Relaxed surfaces of Ta49Se17As6 (Pmm2)

Miller indices refer to the conventional cell with roughly a = 9.5 Å, b = 14.3 Å, c = 9.7 Å. A slab's termination, or an adsorbate's site, needn't be the most stable one. Unless it was free, the lattice is the bulk crystal's, which may come from another functional.

A (001) slab (12 As, 34 Se and 98 Ta atoms), relaxed in r2SCAN+rVV10 with the first 72 atoms held:
144
Lattice="9.5099 0 0 0 14.2603 0 0 0 32.3178" pbc="T T F"
Ta 0 2.374 12.248
Ta 4.755 2.365 12.249
Ta 2.375 4.742 12.236
Ta 7.135 4.742 12.236
Ta 0 7.13 12.231
Ta 4.755 7.13 12.228
Ta 2.375 9.518 12.236
Ta 7.135 9.518 12.236
Ta 0 11.887 12.248
Ta 4.755 11.895 12.249
Ta 2.385 0 12.256
Ta 7.125 0 12.256
Ta 0 0 13.893
Ta 4.755 0 13.938
Ta 2.375 2.366 13.911
Ta 7.134 2.366 13.911
Ta 0 4.716 13.881
Ta 4.755 4.75 13.884
Ta 2.384 7.13 13.855
Ta 7.126 7.13 13.855
Ta 0 9.545 13.881
Ta 4.755 9.51 13.884
Ta 2.375 11.894 13.911
Ta 7.134 11.894 13.911
Se 0 7.13 15.032
As 2.344 0 15.111
As 7.166 0 15.111
As 0 2.345 15.105
Se 4.755 2.385 15.079
Se 2.378 4.76 15.06
Se 7.132 4.76 15.06
Se 4.755 7.13 15.057
Se 2.378 9.501 15.06
Se 7.132 9.501 15.06
As 0 11.915 15.105
Se 4.755 11.875 15.079
Ta 0 0 17.207
Se 4.755 0 17.632
Se 2.366 2.36 17.633
Se 7.144 2.36 17.633
Se 0 4.754 17.632
As 4.755 4.757 17.623
Se 2.37 7.13 17.643
Se 7.14 7.13 17.643
Se 0 9.506 17.632
As 4.755 9.503 17.623
Se 2.366 11.9 17.633
Se 7.144 11.9 17.633
Ta 2.347 0 18.796
Ta 7.163 0 18.796
Ta 0 2.343 18.79
Ta 4.755 2.397 18.798
Ta 2.395 4.744 18.802
Ta 7.115 4.744 18.802
Ta 0 7.13 18.843
Ta 4.755 7.13 18.795
Ta 2.395 9.517 18.802
Ta 7.115 9.517 18.802
Ta 0 11.918 18.79
Ta 4.755 11.863 18.798
Ta 0 0 20.436
Ta 4.755 0 20.45
Ta 0 4.731 20.447
Ta 0 9.529 20.447
Ta 2.391 2.377 20.466
Ta 7.119 2.377 20.466
Ta 4.755 4.756 20.459
Ta 2.373 7.13 20.459
Ta 7.137 7.13 20.459
Ta 4.755 9.504 20.459
Ta 2.391 11.883 20.466
Ta 7.119 11.883 20.466
Ta 0 0 7.692
Se 2.319 2.314 7.832
Se 7.191 2.314 7.832
As 4.755 4.743 7.848
As 4.755 9.517 7.848
Se 2.319 11.947 7.832
Se 7.191 11.947 7.832
Se 4.755 0 7.885
Se 0 4.743 7.859
Se 2.368 7.13 7.854
Se 7.142 7.13 7.854
Se 0 9.517 7.859
Ta 2.398 4.737 9.048
Ta 7.112 4.737 9.048
Ta 4.755 7.13 9.037
Ta 2.398 9.523 9.048
Ta 7.112 9.523 9.048
Ta 2.338 0 9.115
Ta 7.172 0 9.115
Ta 0 2.341 9.107
Ta 4.755 2.397 9.051
Ta 0 7.13 9.085
Ta 0 11.92 9.107
Ta 4.755 11.864 9.051
Ta 4.755 0 10.708
Ta 2.399 2.385 10.712
Ta 7.111 2.385 10.712
Ta 0 4.744 10.694
Ta 4.755 4.756 10.695
Ta 2.376 7.13 10.693
Ta 7.134 7.13 10.693
Ta 0 9.516 10.694
Ta 4.755 9.505 10.695
Ta 2.399 11.875 10.712
Ta 7.111 11.875 10.712
Ta 0 0 10.752
Ta 2.38 0 21.994
Ta 7.13 0 21.994
Ta 0 2.368 21.989
Ta 4.755 2.367 22.006
Ta 2.375 4.742 21.996
Ta 7.135 4.742 21.996
Ta 0 7.13 21.988
Ta 4.755 7.13 21.987
Ta 2.375 9.518 21.996
Ta 7.135 9.518 21.996
Ta 0 11.892 21.989
Ta 4.755 11.894 22.006
Ta 0 0 23.647
Ta 0 4.733 23.621
Ta 4.755 4.751 23.624
Ta 2.387 7.13 23.601
Ta 7.123 7.13 23.601
Ta 0 9.527 23.621
Ta 4.755 9.509 23.624
Ta 4.755 0 23.651
Ta 2.371 2.37 23.65
Ta 7.139 2.37 23.65
Ta 2.371 11.89 23.65
Ta 7.139 11.89 23.65
As 2.386 0 24.813
As 7.124 0 24.813
As 0 2.39 24.808
Se 2.383 4.765 24.846
Se 7.127 4.765 24.846
Se 0 7.13 24.822
Se 4.755 7.13 24.842
Se 2.383 9.495 24.846
Se 7.127 9.495 24.846
As 0 11.87 24.808
Se 4.755 2.393 24.855
Se 4.755 11.867 24.855

A (010) slab (6 As, 17 Se and 49 Ta atoms), relaxed in r2SCAN+rVV10 with the first 24 atoms held:
72
Lattice="9.5099 0 0 0 9.7567 0 0 0 26.7898" pbc="T T F"
Ta 0 0.783 12.207
Ta 4.755 0.784 12.215
Ta 2.375 2.446 12.214
Ta 7.134 2.446 12.214
As 0 3.64 12.235
Se 4.755 3.614 12.195
Se 2.366 6.168 12.22
Se 7.144 6.168 12.22
Ta 0 7.325 12.238
Ta 4.755 7.333 12.183
Ta 2.391 9.001 12.203
Ta 7.119 9.001 12.203
Ta 2.385 0.791 14.58
Ta 7.125 0.791 14.58
Ta 0 2.428 14.58
Ta 4.755 2.473 14.58
As 2.344 3.646 14.58
As 7.166 3.646 14.58
Ta 0 5.742 14.58
Se 4.755 6.167 14.58
Ta 2.347 7.331 14.58
Ta 7.163 7.331 14.58
Ta 0 8.971 14.58
Ta 4.755 8.985 14.58
Se 4.755 3.254 7.037
Se 2.373 6.491 7.037
Se 7.137 6.491 7.037
Se 0 3.256 7.073
Ta 0 0.681 7.602
Ta 4.755 0.673 7.596
Ta 2.385 2.301 7.633
Ta 7.125 2.301 7.633
Ta 0 7.448 7.617
Ta 4.755 7.408 7.625
Ta 2.374 9.057 7.602
Ta 7.136 9.057 7.602
Ta 0 2.482 9.837
Ta 4.755 2.509 9.771
Se 2.376 3.692 9.81
Se 7.134 3.692 9.81
Se 0 6.077 9.816
As 4.755 6.079 9.827
Ta 2.391 7.262 9.794
Ta 7.119 7.262 9.794
Ta 2.374 0.804 9.9
Ta 7.136 0.804 9.9
Ta 0 8.936 9.907
Ta 4.755 8.959 9.887
Ta 0 0.814 16.89
Ta 4.755 0.818 16.892
As 0 3.722 16.912
Ta 0 7.271 16.941
Ta 2.387 8.958 16.898
Ta 7.123 8.958 16.898
Ta 2.368 2.508 16.985
Ta 7.142 2.508 16.985
Se 4.755 3.695 16.996
Se 2.363 6.072 16.956
Se 7.147 6.072 16.956
Ta 4.755 7.262 17.029
Ta 0 2.327 19.132
Ta 2.373 0.68 19.188
Ta 7.136 0.68 19.188
Ta 4.755 2.32 19.185
Ta 2.416 7.402 19.172
Ta 7.094 7.402 19.172
Ta 0 9.074 19.165
Ta 4.755 9.059 19.186
Se 0 6.503 19.742
Se 2.38 3.246 19.754
Se 7.13 3.246 19.754
As 4.755 6.523 19.808

A (100) slab (12 As, 34 Se and 98 Ta atoms), relaxed in r2SCAN+rVV10 with the first 72 atoms held:
144
Lattice="9.7567 0 0 0 14.2603 0 0 0 31.5601" pbc="T T F"
Ta 2.428 0 12.205
Ta 5.742 0 12.205
Ta 8.971 0 12.205
As 3.64 2.345 12.205
Ta 7.325 2.343 12.205
Ta 0.783 2.374 12.205
Ta 2.415 4.716 12.205
Ta 8.982 4.731 12.205
Se 6.167 4.754 12.205
Ta 0.765 7.13 12.205
Se 3.567 7.13 12.205
Ta 7.378 7.13 12.205
Ta 2.415 9.545 12.205
Se 6.167 9.506 12.205
Ta 8.982 9.529 12.205
Ta 0.783 11.887 12.205
As 3.64 11.915 12.205
Ta 7.325 11.918 12.205
As 3.646 0 14.549
Ta 0.791 0 14.59
Ta 7.331 0 14.552
Ta 2.446 2.366 14.58
Se 6.168 2.36 14.571
Ta 9.001 2.377 14.596
Ta 0.771 4.742 14.58
Ta 7.337 4.744 14.6
Se 3.595 4.76 14.583
Ta 2.389 7.13 14.589
Se 6.178 7.13 14.575
Ta 8.994 7.13 14.578
Ta 0.771 9.518 14.58
Se 3.595 9.501 14.583
Ta 7.337 9.517 14.6
Ta 2.446 11.894 14.58
Se 6.168 11.9 14.571
Ta 9.001 11.883 14.596
Ta 2.473 0 16.96
Se 6.167 0 16.96
Ta 8.985 0 16.96
Ta 0.784 2.365 16.96
Se 3.614 2.385 16.96
Ta 7.333 2.397 16.96
Ta 2.419 4.75 16.96
As 6.158 4.757 16.96
Ta 8.994 4.756 16.96
Ta 0.763 7.13 16.96
Se 3.592 7.13 16.96
Ta 7.329 7.13 16.96
Ta 2.419 9.51 16.96
As 6.158 9.503 16.96
Ta 8.994 9.504 16.96
Ta 0.784 11.895 16.96
Se 3.614 11.875 16.96
Ta 7.333 11.863 16.96
Ta 0.791 0 19.33
Ta 2.446 2.366 19.339
Se 6.168 2.36 19.349
Ta 9.001 2.377 19.324
Ta 0.771 4.742 19.339
Ta 7.337 4.744 19.32
Se 3.595 4.76 19.337
Ta 2.389 7.13 19.331
Se 6.178 7.13 19.345
Ta 8.994 7.13 19.342
Ta 0.771 9.518 19.339
Se 3.595 9.501 19.337
Ta 7.337 9.517 19.32
Ta 2.446 11.894 19.339
Se 6.168 11.9 19.349
Ta 9.001 11.883 19.324
As 3.646 0 19.371
Ta 7.331 0 19.368
Se 6.477 0 7.045
Se 3.249 2.382 7.047
As 6.518 4.76 6.992
As 6.518 9.5 6.992
Se 3.249 11.878 7.047
Se 3.245 7.13 7.057
Ta 9.054 0 7.602
Ta 0.672 2.359 7.585
Ta 7.39 2.406 7.617
Ta 9.056 4.75 7.594
Ta 2.301 4.751 7.614
Ta 0.667 7.13 7.586
Ta 7.39 7.13 7.582
Ta 2.301 9.51 7.614
Ta 9.056 9.511 7.594
Ta 0.672 11.901 7.585
Ta 7.39 11.854 7.617
Ta 2.329 0 7.654
Ta 7.26 0 9.84
Ta 2.501 2.366 9.803
Se 6.063 2.365 9.836
Ta 7.273 4.736 9.774
Se 3.682 4.762 9.813
Ta 2.459 7.13 9.787
Se 6.094 7.13 9.819
Se 3.682 9.498 9.813
Ta 7.273 9.524 9.774
Ta 2.501 11.895 9.803
Se 6.063 11.895 9.836
Ta 0.81 0 9.887
As 3.723 0 9.876
Ta 8.953 2.375 9.878
Ta 0.802 4.741 9.888
Ta 8.952 7.13 9.88
Ta 0.802 9.52 9.888
Ta 8.953 11.885 9.878
Ta 5.561 0 21.452
Ta 8.881 0 21.635
Ta 8.938 4.726 21.647
Ta 8.938 9.534 21.647
Ta 0.78 2.361 21.661
Se 6.069 4.76 21.726
Ta 0.799 7.13 21.65
Se 3.638 7.13 21.731
Ta 7.306 7.13 21.749
Se 6.069 9.501 21.726
Ta 0.78 11.899 21.661
Ta 2.412 0 21.769
As 3.707 2.281 21.763
Ta 7.187 2.314 21.768
Ta 2.478 4.692 21.762
Ta 2.478 9.568 21.762
Ta 7.187 11.946 21.768
As 3.707 11.979 21.763
Ta 7.117 0 23.744
Ta 0.611 0 23.948
Ta 9.012 2.347 23.945
Ta 0.663 4.719 23.946
Ta 7.45 4.761 23.924
Ta 2.263 7.13 23.923
Ta 9.072 7.13 23.933
Ta 0.663 9.542 23.946
Ta 7.45 9.499 23.924
Ta 9.012 11.914 23.945
Ta 2.301 2.351 23.964
Ta 2.301 11.909 23.964
Se 6.459 2.414 24.52
Se 3.234 4.756 24.514
Se 6.499 7.13 24.512
Se 3.234 9.505 24.514
Se 6.459 11.847 24.52
As 3.139 0 24.598

A (101) slab (12 As, 34 Se and 98 Ta atoms), relaxed in r2SCAN+rVV10 with the first 84 atoms held:
144
Lattice="13.6247 0 0 0 14.2603 0 0 0 31.8366" pbc="T T F"
Ta 0.561 2.374 12.196
Ta 0.548 7.13 12.184
Ta 0.561 11.887 12.196
As 4.247 0 12.515
Se 7.735 0 12.549
Se 4.234 4.76 12.455
As 7.729 4.757 12.543
Se 4.234 9.501 12.455
As 7.729 9.503 12.543
Ta 11.415 2.377 12.834
Ta 11.422 7.13 12.816
Ta 11.415 11.883 12.834
Ta 1.738 0 13.344
Ta 1.73 4.716 13.335
Ta 1.73 9.545 13.335
Ta 8.57 2.397 13.362
Ta 8.568 7.13 13.36
Ta 8.57 11.863 13.362
Ta 12.527 0 13.909
Ta 12.518 4.742 13.888
Ta 12.518 9.518 13.888
Se 2.554 7.13 14.139
As 2.607 2.345 14.19
As 2.607 11.915 14.19
Se 6.068 2.36 14.26
Se 6.079 7.13 14.264
Se 6.068 11.9 14.26
Ta 9.753 0 14.515
Ta 9.76 4.756 14.522
Ta 9.76 9.504 14.522
Ta 0.047 7.13 15.024
Ta 6.888 0 15.085
Ta 0.093 2.366 15.057
Ta 6.926 4.744 15.055
Ta 6.926 9.517 15.055
Ta 0.093 11.894 15.057
Ta 10.867 2.365 15.601
Ta 10.852 7.13 15.587
Ta 10.867 11.895 15.601
Ta 4.112 0 15.657
As 0.975 0 15.873
Se 0.914 4.76 15.861
Se 0.914 9.501 15.861
Se 4.416 4.754 15.954
Se 4.416 9.506 15.954
Ta 8.114 2.377 16.22
Ta 8.097 7.13 16.228
Ta 8.114 11.883 16.22
Ta 12.038 4.75 16.742
Ta 12.038 9.51 16.742
Ta 12.076 0 16.78
Ta 5.245 2.343 16.762
Ta 5.283 7.13 16.799
Ta 5.245 11.918 16.762
Ta 9.218 0 17.304
Ta 9.197 4.742 17.296
Ta 9.197 9.518 17.296
Se 2.765 2.36 17.648
Se 12.893 2.385 17.577
Se 12.878 7.13 17.561
Se 2.765 11.9 17.648
Se 12.893 11.875 17.577
Se 2.77 7.13 17.659
Ta 6.424 0 17.911
Ta 6.432 4.731 17.919
Ta 6.432 9.529 17.919
Ta 3.611 0 18.447
Ta 10.362 7.13 18.42
Ta 10.396 2.366 18.465
Ta 3.582 4.744 18.486
Ta 3.582 9.517 18.486
Ta 10.396 11.894 18.465
Ta 7.547 2.374 19.006
Ta 7.535 7.13 18.994
Ta 7.547 11.887 19.006
As 11.234 0 19.325
Se 11.221 4.76 19.265
Se 11.221 9.501 19.265
Se 1.097 0 19.359
As 1.091 4.757 19.353
As 1.091 9.503 19.353
Ta 4.777 2.377 19.644
Ta 4.784 7.13 19.626
Ta 4.777 11.883 19.644
Se 13.34 2.407 7.398
Se 13.334 7.13 7.403
Se 13.34 11.854 7.398
Ta 13.408 0 8.459
Ta 0.013 4.749 8.478
Ta 0.013 9.511 8.478
Ta 10.862 0 9.061
Se 11.054 4.729 9.055
Se 11.054 9.531 9.055
Ta 1.213 2.36 9.556
Ta 1.199 7.13 9.579
Ta 1.213 11.9 9.556
Ta 11.962 2.303 9.89
Ta 11.989 7.13 9.894
Ta 11.962 11.957 9.89
Ta 2.205 0 10.597
Ta 2.162 4.705 10.561
Ta 2.162 9.555 10.561
Se 9.438 2.322 10.762
Se 9.457 7.13 10.787
Se 9.438 11.938 10.762
Ta 13.053 4.729 11.109
Ta 13.053 9.532 11.109
Ta 13.092 0 11.157
Ta 10.245 4.739 11.632
Ta 10.245 9.521 11.632
Ta 10.311 0 11.685
Ta 3.327 2.365 11.74
Ta 3.222 7.13 11.684
Ta 3.327 11.895 11.74
Ta 2.048 2.399 20.081
Ta 2.015 7.13 20.073
Ta 2.048 11.862 20.081
Ta 8.719 0 20.19
Ta 8.696 4.737 20.181
Ta 8.696 9.524 20.181
Ta 5.889 0 20.705
Ta 5.901 4.743 20.708
Ta 5.901 9.518 20.708
As 9.534 2.392 20.996
Se 9.527 7.13 21.013
As 9.534 11.868 20.996
Ta 3.172 0 21.247
Ta 3.144 4.763 21.247
Ta 3.144 9.498 21.247
Ta 7.029 2.372 21.918
Ta 6.98 7.13 21.921
Ta 7.029 11.888 21.918
Ta 4.132 2.367 22.265
Ta 4.12 7.13 22.253
Ta 4.132 11.893 22.265
As 7.861 0 22.724
Se 7.906 4.76 22.771
Se 7.906 9.501 22.771
Ta 5.337 4.759 23.343
Ta 5.337 9.501 23.343
Ta 5.351 0 23.365
Se 5.604 2.397 24.436
Se 5.618 7.13 24.419
Se 5.604 11.864 24.436

A (010) slab (6 As, 17 Se and 49 Ta atoms), relaxed in r2SCAN+rVV10 with the first 24 atoms held:
72
Lattice="9.5099 0 0 0 9.7567 0 0 0 26.8419" pbc="T T F"
Ta 0 0.783 12.221
Ta 4.755 0.784 12.213
Ta 2.375 2.446 12.213
Ta 7.134 2.446 12.213
As 0 3.64 12.192
Se 4.755 3.614 12.232
Se 2.366 6.168 12.208
Se 7.144 6.168 12.208
Ta 0 7.325 12.19
Ta 4.755 7.333 12.245
Ta 2.391 9.001 12.224
Ta 7.119 9.001 12.224
Ta 2.375 0.771 14.589
Ta 7.135 0.771 14.589
Ta 0 2.415 14.563
Ta 4.755 2.419 14.598
Se 2.378 3.595 14.607
Se 7.132 3.595 14.607
Se 0 6.167 14.601
As 4.755 6.158 14.604
Ta 2.395 7.337 14.591
Ta 7.115 7.337 14.591
Ta 0 8.982 14.578
Ta 4.755 8.994 14.603
As 0 3.122 6.938
Se 4.755 3.211 7.021
Se 2.416 6.467 7.024
Se 7.094 6.467 7.024
Ta 0 0.605 7.634
Ta 4.755 0.654 7.627
Ta 2.348 2.278 7.589
Ta 7.162 2.278 7.589
Ta 4.755 7.455 7.619
Ta 2.354 9.016 7.64
Ta 7.156 9.016 7.64
Ta 0 7.098 7.832
Ta 0 2.419 9.778
Ta 4.755 2.522 9.788
As 2.292 3.698 9.778
As 7.218 3.698 9.778
Se 4.755 6.072 9.811
Ta 2.309 7.191 9.787
Ta 7.201 7.191 9.787
Ta 2.377 0.786 9.904
Ta 7.133 0.786 9.904
Ta 0 8.871 9.935
Ta 4.755 8.932 9.914
Ta 0 5.534 10.122
Ta 0 0.78 16.9
Ta 4.755 0.796 16.913
Ta 2.384 8.939 16.918
Ta 7.126 8.939 16.918
Ta 2.38 2.46 17.011
Ta 7.13 2.46 17.011
Se 0 3.657 16.968
Se 4.755 3.683 16.993
Se 2.36 6.072 16.994
Se 7.15 6.072 16.994
Ta 0 7.289 17.006
Ta 4.755 7.252 17.01
Ta 2.38 0.651 19.217
Ta 7.13 0.651 19.217
Ta 0 2.256 19.15
Ta 4.755 2.295 19.188
Ta 2.406 7.39 19.206
Ta 7.103 7.39 19.206
Ta 0 9.032 19.213
Ta 4.755 9.04 19.203
Se 2.376 3.24 19.726
Se 7.134 3.24 19.726
Se 0 6.467 19.773
As 4.755 6.509 19.824

A (011) slab (12 As, 34 Se and 98 Ta atoms), relaxed in r2SCAN+rVV10 with the first 104 atoms held:
144
Lattice="9.5099 0 0 0 17.2786 0 0 0 35.5989" pbc="T T F"
Ta 0 2.401 12.412
Ta 4.755 2.395 12.417
Ta 0 5.256 12.437
Ta 4.755 5.286 12.42
Ta 0 13.972 12.421
Ta 4.755 13.931 12.459
Ta 0 16.835 12.458
Ta 4.755 16.843 12.469
Se 0 11.328 12.828
As 4.755 11.321 12.822
Se 2.378 5.958 13.385
Se 7.132 5.958 13.385
Ta 2.385 0.447 13.759
Ta 7.125 0.447 13.759
Ta 2.375 3.334 13.788
Ta 7.134 3.334 13.788
Ta 2.395 11.997 13.787
Ta 7.115 11.997 13.787
Ta 2.391 14.89 13.824
Ta 7.119 14.89 13.824
Se 2.37 9.373 14.179
Se 7.14 9.373 14.179
Se 4.755 4.009 14.741
As 0 3.991 14.786
Ta 0 1.371 15.109
Ta 4.755 1.396 15.146
Ta 4.755 10.023 15.129
Ta 0 12.937 15.138
Ta 0 15.762 15.092
Ta 4.755 15.769 15.088
Ta 0 10.051 15.169
Ta 4.755 12.923 15.162
Se 0 7.406 15.511
As 4.755 7.403 15.502
As 2.344 2.059 16.115
As 7.166 2.059 16.115
Ta 2.375 13.8 16.419
Ta 7.135 13.8 16.419
Ta 2.395 8.058 16.483
Ta 7.115 8.058 16.483
Ta 2.373 10.963 16.503
Ta 7.137 10.963 16.503
Ta 2.375 16.707 16.46
Ta 7.134 16.707 16.46
Se 2.366 5.431 16.863
Se 7.144 5.431 16.863
As 0 0.12 17.434
Se 4.755 0.072 17.435
Ta 0 3.242 17.844
Ta 0 6.069 17.828
Ta 4.755 6.119 17.804
Ta 0 8.976 17.847
Ta 4.755 9.004 17.843
Ta 0 11.826 17.764
Ta 4.755 11.825 17.762
Ta 4.755 14.724 17.784
Ta 0 14.751 17.762
Se 4.755 3.482 18.196
Se 2.378 15.38 18.76
Se 7.132 15.38 18.76
Ta 2.375 9.858 19.117
Ta 7.135 9.858 19.117
Ta 2.384 12.743 19.104
Ta 7.126 12.743 19.104
Ta 2.347 4.14 19.156
Ta 7.163 4.14 19.156
Ta 2.391 7.044 19.192
Ta 7.119 7.044 19.192
Se 2.366 1.535 19.529
Se 7.144 1.535 19.529
Se 0 13.408 20.076
Se 4.755 13.422 20.097
Ta 0 2.203 20.474
Ta 4.755 2.162 20.511
Ta 0 5.066 20.51
Ta 4.755 5.073 20.521
Ta 0 7.91 20.464
Ta 4.755 7.904 20.469
Ta 0 10.765 20.489
Ta 4.755 10.795 20.472
Se 0 16.838 20.88
As 4.755 16.83 20.875
Se 2.378 11.467 21.437
Se 7.132 11.467 21.437
Ta 2.395 0.228 21.84
Ta 7.115 0.228 21.84
Ta 2.385 5.956 21.811
Ta 7.125 5.956 21.811
Ta 2.375 8.843 21.84
Ta 7.134 8.843 21.84
Ta 2.391 3.121 21.877
Ta 7.119 3.121 21.877
Se 2.37 14.883 22.231
Se 7.14 14.883 22.231
As 0 9.5 22.838
Se 4.755 9.518 22.794
Ta 0 3.992 23.145
Ta 4.755 3.999 23.141
Ta 0 1.167 23.19
Ta 4.755 1.153 23.214
Ta 0 6.88 23.162
Ta 4.755 6.905 23.199
Ta 4.755 15.533 23.181
Ta 0 15.56 23.221
Se 0 2.521 7.549
As 4.755 2.557 7.517
Ta 2.424 2.52 8.614
Ta 7.085 2.52 8.614
Se 2.269 17.126 8.742
Se 7.241 17.126 8.742
Ta 4.755 0.733 9.686
Ta 0 0.717 9.798
Ta 4.755 3.552 9.934
Ta 0 15.266 9.91
Ta 0 3.592 9.953
Se 4.755 15.313 10.126
Ta 2.4 1.535 11.14
Ta 7.11 1.535 11.14
Ta 2.384 4.306 11.127
Ta 7.125 4.306 11.127
Ta 2.354 15.963 11.126
Ta 7.156 15.963 11.126
Se 2.343 13.323 11.416
Se 7.167 13.323 11.416
As 2.38 7.525 24.144
As 7.13 7.525 24.144
Ta 2.377 2.047 24.477
Ta 7.133 2.047 24.477
Ta 2.368 4.906 24.547
Ta 7.142 4.906 24.547
Ta 2.378 16.538 24.468
Ta 7.132 16.538 24.468
As 0 5.514 25.498
Se 4.755 5.528 25.531
Ta 0 0.002 25.659
Ta 4.755 17.253 25.653
Ta 0 2.879 25.892
Ta 4.755 2.863 25.905
Ta 2.383 0.963 26.945
Ta 7.127 0.963 26.945
Se 2.385 3.594 26.911
Se 7.125 3.594 26.911
Se 0 1.077 28.071
Se 4.755 1.05 28.073

A (101) slab (12 As, 34 Se and 98 Ta atoms), relaxed in r2SCAN+rVV10 with the first 84 atoms held:
144
Lattice="13.6247 0 0 0 14.2603 0 0 0 31.8505" pbc="T T F"
Ta 2.231 0 12.211
Ta 2.21 4.742 12.203
Ta 2.21 9.518 12.203
Se 5.907 2.385 12.484
Se 5.891 7.13 12.469
Se 5.907 11.875 12.484
Se 9.403 2.36 12.556
Se 9.408 7.13 12.566
Se 9.403 11.9 12.556
Ta 13.062 0 12.818
Ta 13.07 4.731 12.826
Ta 13.07 9.529 12.826
Ta 3.375 7.13 13.327
Ta 10.249 0 13.354
Ta 3.409 2.366 13.373
Ta 10.22 4.744 13.393
Ta 10.22 9.517 13.393
Ta 3.409 11.894 13.373
Ta 0.561 2.374 13.913
Ta 0.548 7.13 13.901
Ta 0.561 11.887 13.913
As 4.247 0 14.233
Se 4.234 4.76 14.173
Se 4.234 9.501 14.173
Se 7.735 0 14.266
As 7.729 4.757 14.26
As 7.729 9.503 14.26
Ta 11.422 7.13 14.534
Ta 11.415 2.377 14.551
Ta 11.415 11.883 14.551
Ta 1.738 0 15.061
Ta 8.57 2.397 15.08
Ta 1.73 4.716 15.053
Ta 8.568 7.13 15.077
Ta 1.73 9.545 15.053
Ta 8.57 11.863 15.08
Ta 12.527 0 15.627
Ta 12.518 4.742 15.606
Ta 12.518 9.518 15.606
As 2.607 2.345 15.907
Se 2.554 7.13 15.856
As 2.607 11.915 15.907
Se 6.068 2.36 15.978
Se 6.079 7.13 15.982
Se 6.068 11.9 15.978
Ta 9.753 0 16.233
Ta 9.76 4.756 16.239
Ta 9.76 9.504 16.239
Ta 0.047 7.13 16.742
Ta 6.888 0 16.803
Ta 0.093 2.366 16.775
Ta 6.926 4.744 16.773
Ta 6.926 9.517 16.773
Ta 0.093 11.894 16.775
Ta 10.867 2.365 17.319
Ta 10.852 7.13 17.304
Ta 10.867 11.895 17.319
Ta 4.112 0 17.374
As 0.975 0 17.59
Se 0.914 4.76 17.578
Se 0.914 9.501 17.578
Se 4.416 4.754 17.671
Se 4.416 9.506 17.671
Ta 8.114 2.377 17.937
Ta 8.097 7.13 17.945
Ta 8.114 11.883 17.937
Ta 12.076 0 18.498
Ta 5.245 2.343 18.479
Ta 12.038 4.75 18.46
Ta 5.283 7.13 18.516
Ta 12.038 9.51 18.46
Ta 5.245 11.918 18.479
Ta 9.218 0 19.021
Ta 9.197 4.742 19.014
Ta 9.197 9.518 19.014
Se 12.893 2.385 19.294
Se 12.878 7.13 19.279
Se 12.893 11.875 19.294
Se 2.765 2.36 19.366
Se 2.77 7.13 19.377
Se 2.765 11.9 19.366
Ta 6.424 0 19.628
Ta 6.432 4.731 19.636
Ta 6.432 9.529 19.636
Se 1.337 0 7.411
As 1.393 4.751 7.388
As 1.393 9.509 7.388
Ta 1.607 7.13 8.405
Ta 1.553 2.412 8.461
Ta 1.553 11.849 8.461
Se 12.592 2.274 9.116
Se 12.696 7.13 9.074
Se 12.592 11.986 9.116
Ta 2.869 0 9.55
Ta 2.836 4.759 9.556
Ta 2.836 9.501 9.556
Ta -0.001 4.718 9.884
Ta -0.001 9.543 9.884
Ta 0.03 0 9.983
Ta 11.003 0 10.634
Ta 3.823 2.37 10.559
Ta 3.813 7.13 10.553
Ta 3.823 11.89 10.559
Se 11.077 4.752 10.819
Se 11.077 9.509 10.819
Ta 1.11 2.385 11.129
Ta 1.087 7.13 11.106
Ta 1.11 11.875 11.129
Ta 11.923 2.355 11.688
Ta 4.91 4.757 11.718
Ta 11.945 7.13 11.661
Ta 4.91 9.503 11.718
Ta 11.923 11.905 11.688
Ta 4.914 0 11.754
Ta 3.639 0 19.938
Ta 3.75 4.728 20.135
Ta 3.75 9.532 20.135
Ta 10.36 2.365 20.208
Ta 10.337 7.13 20.189
Ta 10.36 11.896 20.208
Ta 7.528 2.354 20.723
Ta 7.556 7.13 20.726
Ta 7.528 11.906 20.723
As 11.216 0 21.012
Se 11.204 4.764 21.025
Se 11.204 9.496 21.025
Ta 4.783 2.341 21.275
Ta 4.856 7.13 21.282
Ta 4.783 11.919 21.275
Ta 8.69 0 21.937
Ta 8.655 4.736 21.925
Ta 8.655 9.525 21.925
Ta 5.792 0 22.263
Ta 5.784 4.714 22.277
Ta 5.784 9.546 22.277
As 9.514 2.381 22.738
As 9.514 11.879 22.738
Se 9.55 7.13 22.779
Ta 7.013 2.334 23.412
Ta 6.98 7.13 23.363
Ta 7.013 11.926 23.412
Se 7.252 4.761 24.445
Se 7.252 9.5 24.445
As 7.173 0 24.463
